Relaxed structures from a DFT study of these cases, among others:
- the reaction Sn(acac)3* + F* + Hacac(g) → Sn(acac)4* + HF(g) at a top Sn atom (originally bonded to 6 F) on SnF4(001)
- the reaction Sn(acac)4* → Sn vacancy + Sn(acac)4(g) at a top Sn atom (originally bonded to 6 F) on SnF4(001)
- the reaction Sn* + 4 F* → Sn vacancy + SnF4(g) at a top Sn atom (originally bonded to 6 F) on SnF4(001)
- the reaction Sn* + 4 F* + 4 Hacac(g) → Sn vacancy + Sn(acac)4(g) + 4 HF(g) at a top Sn atom (originally bonded to 6 F) on SnF4(001)
- the etch reaction SnF4(s) + 4 Hacac(g) → Sn(acac)4(g) + 4 HF(g) of bulk SnF4 (I4/mmm)
- the reaction Sn(acac)3* + F* + Sn(acac)2(g) → Sn(acac)4* + SnF(acac)(g) at a top Sn atom (originally bonded to 6 F) on SnF4(001)
- the reaction Sn* + 4 F* + 4 Sn(acac)2(g) → Sn vacancy + Sn(acac)4(g) + 4 SnF(acac)(g) at a top Sn atom (originally bonded to 6 F) on SnF4(001)
- a top Sn atom (originally bonded to 6 F) carrying 3 acac (the surface has 3 F fewer) on SnF4(001)

They can include metastable forms and reference structures, such as a clean host or a free molecule. Learned potentials proposed many of the starting structures, and made any amorphous part.

A slab (C20F116H28O8Sn30), relaxed in r2SCAN+rVV10 with the first 40 atoms held:
202
Lattice="12.8433 0 0 0.0001 12.8432 0 0 0 30" pbc="T T F"
F 6.421 -0.001 6
F 2.568 1.284 6
F 11.558 2.568 6
F 7.705 3.852 6
F 3.853 5.136 6
F 0 6.421 6
F 8.99 7.705 6
F 5.137 8.99 6
F 1.284 10.274 6
F 10.274 11.558 6
Sn 6.421 -0.001 7.871
F 4.495 0.642 7.851
F 10.916 0.641 7.852
Sn 2.568 1.284 7.872
F 0.641 1.926 7.852
F 7.064 1.926 7.851
Sn 11.558 2.568 7.872
F 3.21 3.21 7.852
F 9.632 3.211 7.852
Sn 7.705 3.852 7.872
F 5.779 4.495 7.852
F 12.201 4.494 7.852
Sn 3.852 5.137 7.872
F 1.926 5.779 7.852
F 8.348 5.779 7.852
Sn -0.001 6.421 7.871
F 4.495 7.063 7.851
F 10.916 7.063 7.852
Sn 8.99 7.705 7.872
F 0.642 8.347 7.852
F 7.063 8.348 7.852
Sn 5.137 8.989 7.872
F 3.21 9.632 7.852
F 9.633 9.632 7.852
Sn 1.284 10.274 7.872
F 5.779 10.916 7.852
F 12.201 10.916 7.852
Sn 10.274 11.558 7.872
F 1.927 12.2 7.852
F 8.348 12.2 7.852
F 0.003 0.006 9.803
F 2.576 1.281 9.763
F 8.961 1.271 9.847
F 11.553 2.567 9.761
F 1.287 3.843 9.796
F 7.7 3.842 9.761
F 3.855 5.127 9.761
F 10.269 5.135 9.795
F 0.001 6.42 9.76
F 6.418 6.417 9.802
F 2.572 7.709 9.811
F 8.985 7.712 9.761
F 5.138 8.998 9.762
F 11.566 8.994 9.784
F 1.291 10.279 9.76
F 7.687 10.303 9.828
F 10.267 11.562 9.762
F 6.42 12.841 9.761
F 5.143 2.541 9.853
F 3.88 11.569 9.857
Sn -0.001 0.001 11.692
F 10.919 0.647 11.68
Sn 8.994 1.287 11.736
F 0.626 1.936 11.702
Sn 5.133 2.569 11.742
F 3.206 3.215 11.707
F 9.622 3.22 11.69
Sn 1.281 3.854 11.686
F 5.795 4.49 11.701
F 12.197 4.495 11.677
Sn 10.272 5.139 11.686
F 1.921 5.78 11.675
F 8.347 5.774 11.679
Sn 6.419 6.419 11.692
F 4.486 7.041 11.685
F 10.926 7.062 11.663
Sn 2.57 7.704 11.702
F 7.042 8.348 11.681
F 0.643 8.353 11.687
Sn 11.562 8.992 11.674
F 3.202 9.627 11.701
F 9.64 9.637 11.663
Sn 7.708 10.269 11.716
F 12.225 10.908 11.682
Sn 3.847 11.555 11.746
F 1.923 12.208 11.697
F 4.557 0.619 11.794
F 7.052 1.889 11.792
F 5.792 10.947 11.802
F 8.291 12.217 11.786
F 9.002 7.663 13.538
F 12.827 0.009 13.581
F 2.563 1.295 13.607
F 9.045 1.306 13.623
F 5.137 2.632 13.627
F 11.501 2.604 13.618
F 1.26 3.91 13.576
F 3.846 5.192 13.618
F 10.308 5.162 13.578
F 6.442 6.407 13.582
F 12.841 6.437 13.608
F 2.512 7.685 13.593
F 5.03 8.873 13.625
F 11.545 8.956 13.566
F 7.758 10.184 13.599
F 1.268 10.271 13.637
F 3.789 11.525 13.63
F 10.344 11.554 13.559
F 7.794 3.882 13.678
F 0.695 1.948 15.396
Sn 8.96 7.697 15.419
Sn 2.664 1.291 15.51
Sn 11.626 2.558 15.498
F 3.169 3.292 15.542
Sn 3.865 5.178 15.504
Sn 12.837 6.448 15.489
F 7.031 8.236 15.527
Sn 5.121 9.086 15.514
F 9.665 9.598 15.537
Sn 1.231 10.325 15.523
F 5.783 10.857 15.522
F 12.134 10.936 15.502
Sn 10.183 11.609 15.451
F 10.996 0.639 15.639
Sn 7.706 3.759 15.569
F 12.211 4.518 15.579
F 5.808 4.593 15.592
F 8.406 5.736 15.585
F 1.922 5.832 15.612
F 4.462 7.099 15.615
F 10.894 7.06 15.553
F 0.579 8.382 15.588
F 1.834 12.239 15.628
F 8.39 12.21 15.552
F 4.443 0.677 15.708
F 3.121 9.604 15.674
F 7.082 1.997 15.804
F 9.718 3.251 15.751
H 6.274 12.66 16.628
H 6.565 6.424 17.211
F 8.976 7.746 17.322
F 2.36 1.441 17.399
F 11.875 2.53 17.377
F 3.846 5.108 17.405
F 12.777 6.45 17.385
F 5.181 8.9 17.419
F 1.115 10.312 17.415
O 10.456 11.453 17.458
O 7.717 3.998 17.581
C 6.298 12.619 17.724
H 5.693 11.762 18.012
H 5.88 0.719 18.067
C 7.714 12.468 18.077
O 8.419 0.723 18.158
C 6.725 6.079 18.232
C 9.611 10.853 18.245
C 7.818 5.077 18.294
H 10.822 9.1 18.426
C 8.273 11.208 18.351
H 5.788 5.596 18.523
H 0.546 0.791 18.568
H 7.584 10.427 18.655
H 5.088 3.095 18.929
H 12.027 4.746 18.928
H 6.917 6.943 18.86
H 12.822 12.012 18.931
O 9.94 3.155 19.02
C 10.199 9.744 19.046
C 8.925 5.292 19.109
C 9.992 4.414 19.287
C 0.264 0.116 19.387
H 9.033 6.287 19.516
O 10.804 0.442 19.629
H 9.435 9.161 19.555
C 11.315 4.925 19.739
H 10.85 10.211 19.794
Sn 9.102 1.536 19.875
C 5.074 2.964 20.017
H 11.3 5.99 19.956
H 1.139 12.842 20.023
C 11.965 0.73 20.101
O 7.379 2.606 20.208
H 4.111 2.55 20.302
C 6.215 2.09 20.402
H 5.205 3.958 20.45
H 11.675 4.356 20.598
C 5.995 0.811 20.918
H 6.809 10.633 21.049
O 8.248 0.054 21.06
H 4.968 0.504 21.051
C 12.169 1.562 21.213
C 6.986 12.726 21.236
H 0.346 1.695 21.543
O 9.915 2.211 21.666
C 6.614 11.397 21.806
C 11.175 2.202 21.944
H 5.568 11.348 22.096
H 7.255 11.175 22.66
H 11.139 3.982 23.105
C 11.525 2.964 23.184
H 12.597 2.988 23.367
H 11.022 2.5 24.035

A slab (C20F116H28O8Sn30), relaxed in r2SCAN+rVV10 with the first 40 atoms held:
202
Lattice="12.8433 0 0 0.0001 12.8432 0 0 0 30" pbc="T T F"
F 6.421 -0.001 6
F 2.568 1.284 6
F 11.558 2.568 6
F 7.705 3.852 6
F 3.853 5.136 6
F 0 6.421 6
F 8.99 7.705 6
F 5.137 8.99 6
F 1.284 10.274 6
F 10.274 11.558 6
Sn 6.421 -0.001 7.871
F 4.495 0.642 7.851
F 10.916 0.641 7.852
Sn 2.568 1.284 7.872
F 0.641 1.926 7.852
F 7.064 1.926 7.851
Sn 11.558 2.568 7.872
F 3.21 3.21 7.852
F 9.632 3.211 7.852
Sn 7.705 3.852 7.872
F 5.779 4.495 7.852
F 12.201 4.494 7.852
Sn 3.852 5.137 7.872
F 1.926 5.779 7.852
F 8.348 5.779 7.852
Sn -0.001 6.421 7.871
F 4.495 7.063 7.851
F 10.916 7.063 7.852
Sn 8.99 7.705 7.872
F 0.642 8.347 7.852
F 7.063 8.348 7.852
Sn 5.137 8.989 7.872
F 3.21 9.632 7.852
F 9.633 9.632 7.852
Sn 1.284 10.274 7.872
F 5.779 10.916 7.852
F 12.201 10.916 7.852
Sn 10.274 11.558 7.872
F 1.927 12.2 7.852
F 8.348 12.2 7.852
F 6.421 0.001 9.76
F 2.574 1.281 9.762
F 8.962 1.273 9.849
F 11.553 2.564 9.761
F 7.698 3.846 9.761
F 1.295 3.853 9.788
F 3.858 5.133 9.761
F 10.262 5.134 9.781
F 0 6.425 9.76
F 6.419 6.424 9.811
F 2.58 7.708 9.811
F 8.987 7.713 9.761
F 5.142 8.996 9.761
F 11.565 9.005 9.778
F 1.29 10.277 9.761
F 10.27 11.561 9.762
F 0.002 12.833 9.783
F 5.146 2.546 9.861
F 7.693 10.299 9.852
F 3.881 11.569 9.868
F 12.2 4.504 11.649
F 10.924 7.062 11.649
Sn 0.005 0.004 11.671
F 10.916 0.631 11.674
Sn 8.994 1.287 11.739
F 0.641 1.934 11.665
F 3.204 3.21 11.707
F 9.607 3.225 11.685
Sn 1.283 3.857 11.678
F 5.791 4.495 11.705
Sn 10.273 5.139 11.671
F 1.927 5.781 11.678
F 8.349 5.776 11.686
Sn 6.422 6.422 11.701
F 4.495 7.06 11.712
Sn 2.573 7.707 11.701
F 0.644 8.345 11.677
F 7.04 8.354 11.704
Sn 11.563 8.991 11.667
F 3.234 9.621 11.701
F 9.644 9.644 11.679
Sn 7.711 10.273 11.741
F 12.222 10.911 11.708
F 1.929 12.21 11.696
F 4.542 0.629 11.796
F 7.052 1.886 11.8
Sn 5.134 2.573 11.751
F 5.798 10.961 11.804
Sn 3.853 11.556 11.758
F 8.287 12.224 11.789
F 11.533 2.614 13.516
F 9.011 7.688 13.523
F 0.002 0.044 13.557
F 9.055 1.315 13.628
F 5.126 2.618 13.637
F 1.24 3.893 13.569
F 3.842 5.146 13.609
F 10.311 5.15 13.564
F 6.438 6.414 13.59
F 12.822 6.393 13.61
F 2.519 7.673 13.591
F 11.561 8.93 13.557
F 1.38 10.228 13.595
F 7.742 10.215 13.627
F 3.815 11.56 13.644
F 10.254 11.559 13.599
F 2.533 1.324 13.652
F 7.731 3.878 13.685
F 5.067 8.985 13.699
F 12.226 10.924 15.26
Sn 11.581 2.546 15.398
Sn 8.967 7.705 15.406
F 11.057 0.618 15.531
Sn 2.667 1.29 15.548
F 0.643 1.982 15.489
Sn 3.854 5.191 15.495
F 8.387 5.763 15.519
Sn 12.825 6.424 15.492
F 4.486 7.093 15.531
F 7.054 8.272 15.533
F 9.723 9.572 15.545
Sn 1.278 10.298 15.48
Sn 10.29 11.559 15.501
F 3.132 3.307 15.595
F 9.715 3.288 15.619
Sn 7.698 3.796 15.582
F 12.211 4.467 15.621
F 5.779 4.554 15.64
F 1.905 5.823 15.585
F 10.889 7.022 15.55
F 0.584 8.356 15.566
Sn 5.152 9.11 15.596
F 1.864 12.221 15.606
F 3.141 9.579 15.716
F 4.454 0.732 15.806
F 5.776 10.883 15.809
F 7.166 2.012 15.878
F 8.537 12.155 15.894
H 6.525 6.4 17.1
F 11.538 2.454 17.337
F 8.982 7.727 17.308
F 2.276 1.414 17.416
F 3.782 5.185 17.396
F 12.771 6.416 17.388
F 1.086 10.292 17.369
O 10.932 11.244 17.398
H 7.006 0.476 17.503
F 5.13 8.724 17.466
O 7.877 4.108 17.58
C 6.665 6.109 18.139
O 9.728 0.868 18.182
C 7.817 5.188 18.296
H 10.747 8.794 18.297
H 5.753 5.576 18.423
C 10.167 10.848 18.377
C 8.778 0.046 18.493
C 7.394 0.561 18.528
H 2.234 3.872 18.687
H 6.768 7.01 18.735
H 7.374 1.615 18.801
C 9.04 11.535 18.78
C 10.612 9.587 19.032
C 8.809 5.49 19.23
H 6.754 12.8 19.168
O 0.001 2.811 19.318
O 9.872 3.442 19.26
H 8.289 10.987 19.334
H 11.894 5.351 19.418
H 0.935 10.89 19.445
Sn 11.019 1.807 19.503
C 9.909 4.694 19.548
H 11.592 9.783 19.475
H 8.782 6.485 19.647
O 12.074 0.078 19.73
C 1.134 2.367 19.698
C 2.24 3.364 19.651
H 3.212 2.905 19.807
H 9.916 9.263 19.805
C 0.483 0.002 20.082
C 1.374 1.057 20.143
C 11.112 5.296 20.183
H 2.393 0.814 20.404
H 2.06 4.124 20.417
C 0.932 11.457 20.381
H 10.908 6.305 20.533
O 9.501 1.011 20.779
H 1.934 11.437 20.804
H 11.49 4.669 20.99
H 0.225 10.979 21.063
O 11.635 2.438 21.51
H 8.643 11.452 21.677
C 9.625 0.463 21.926
H 7.57 12.789 22.049
C 8.537 12.348 22.293
C 11.591 1.748 22.581
C 10.668 0.728 22.813
H 0.752 1.959 23.225
H 8.569 12.068 23.344
C 12.593 2.125 23.628
H 10.693 0.204 23.757
H 12.507 3.192 23.84
H 12.471 1.557 24.547

A molecule (C20H28O8Sn), relaxed in r2SCAN+rVV10:
57
C20H28O8Sn
Sn 0 0.001 0.001
O -0.562 1.848 -0.976
C -1.668 2.19 -1.494
C -1.891 3.671 -1.585
C -2.634 1.307 -1.982
C -2.444 -0.076 -1.998
C -3.457 -0.97 -2.654
O -1.439 -0.675 -1.505
H -1.018 4.14 -2.041
H -1.975 4.069 -0.571
H -2.785 3.926 -2.15
H -3.53 1.713 -2.429
H -4.282 -0.414 -3.093
H -3.84 -1.67 -1.909
H -2.961 -1.561 -3.426
O -1.86 0.583 1.001
C -2.932 -0.073 1.173
C -4.143 0.758 1.486
C -3.033 -1.464 1.11
C -1.918 -2.289 0.944
C -2.077 -3.782 0.976
O -0.728 -1.883 0.78
H -5.03 0.154 1.662
H -4.324 1.441 0.653
H -3.936 1.371 2.365
H -3.999 -1.923 1.27
H -3.086 -4.09 1.241
H -1.362 -4.205 1.682
H -1.823 -4.175 -0.011
O 1.779 1.017 -0.771
C 2.908 0.542 -1.105
C 4.027 1.542 -1.156
C 3.145 -0.794 -1.433
C 2.118 -1.737 -1.519
C 2.421 -3.138 -1.967
O 0.896 -1.512 -1.264
H 4.966 1.102 -1.484
H 4.153 1.978 -0.163
H 3.747 2.354 -1.83
H 4.148 -1.093 -1.701
H 2.211 -3.817 -1.137
H 3.454 -3.261 -2.285
H 1.747 -3.41 -2.78
O 0.393 1.547 1.464
C 1.468 1.837 2.071
C 1.548 3.249 2.575
C 2.523 0.951 2.304
C 2.467 -0.393 1.931
C 3.572 -1.332 2.324
O 1.518 -0.925 1.278
H 1.566 3.921 1.714
H 2.428 3.424 3.191
H 0.646 3.481 3.142
H 3.382 1.302 2.858
H 4.344 -0.844 2.916
H 4.014 -1.751 1.418
H 3.148 -2.163 2.889

A molecule (C20H28O8Sn), relaxed in r2SCAN+rVV10:
57
C20H28O8Sn
Sn -0.071 0.387 0.192
O -1.449 1.623 -0.907
C -2.473 1.315 -1.587
C -2.907 2.357 -2.576
C -3.197 0.126 -1.463
C -2.883 -0.853 -0.521
C -3.758 -2.064 -0.371
O -1.891 -0.81 0.271
H -2.12 2.472 -3.324
H -3.843 2.102 -3.069
H -3.005 3.318 -2.068
H -4.07 -0.015 -2.085
H -4.605 -2.054 -1.054
H -3.154 -2.957 -0.547
H -4.118 -2.118 0.658
O -0.137 2.349 1.083
C 0.079 2.711 2.281
C 0.369 4.174 2.454
C 0.05 1.869 3.393
C -0.27 0.514 3.307
C -0.324 -0.326 4.55
O -0.546 -0.108 2.234
H 0.459 4.46 3.5
H -0.422 4.755 1.977
H 1.298 4.41 1.93
H 0.253 2.291 4.367
H -1.278 -0.853 4.588
H -0.189 0.261 5.456
H 0.459 -1.085 4.488
O 1.203 1.505 -1.11
C 2.385 1.165 -1.444
C 2.803 1.601 -2.816
C 3.272 0.474 -0.619
C 2.979 0.219 0.727
C 4.027 -0.357 1.634
O 1.861 0.468 1.268
H 3.845 1.371 -3.03
H 2.633 2.674 -2.918
H 2.158 1.106 -3.546
H 4.255 0.231 -0.996
H 4.105 0.261 2.53
H 5.001 -0.439 1.155
H 3.694 -1.347 1.956
O -0.136 -0.481 -1.904
C -0.329 -1.674 -2.273
C -0.772 -1.852 -3.699
C -0.143 -2.796 -1.455
C 0.387 -2.703 -0.171
C 0.649 -3.947 0.627
O 0.711 -1.62 0.415
H -1.713 -1.318 -3.843
H -0.9 -2.898 -3.971
H -0.037 -1.391 -4.362
H -0.35 -3.777 -1.86
H 0.451 -4.855 0.062
H 0.017 -3.925 1.518
H 1.685 -3.946 0.97
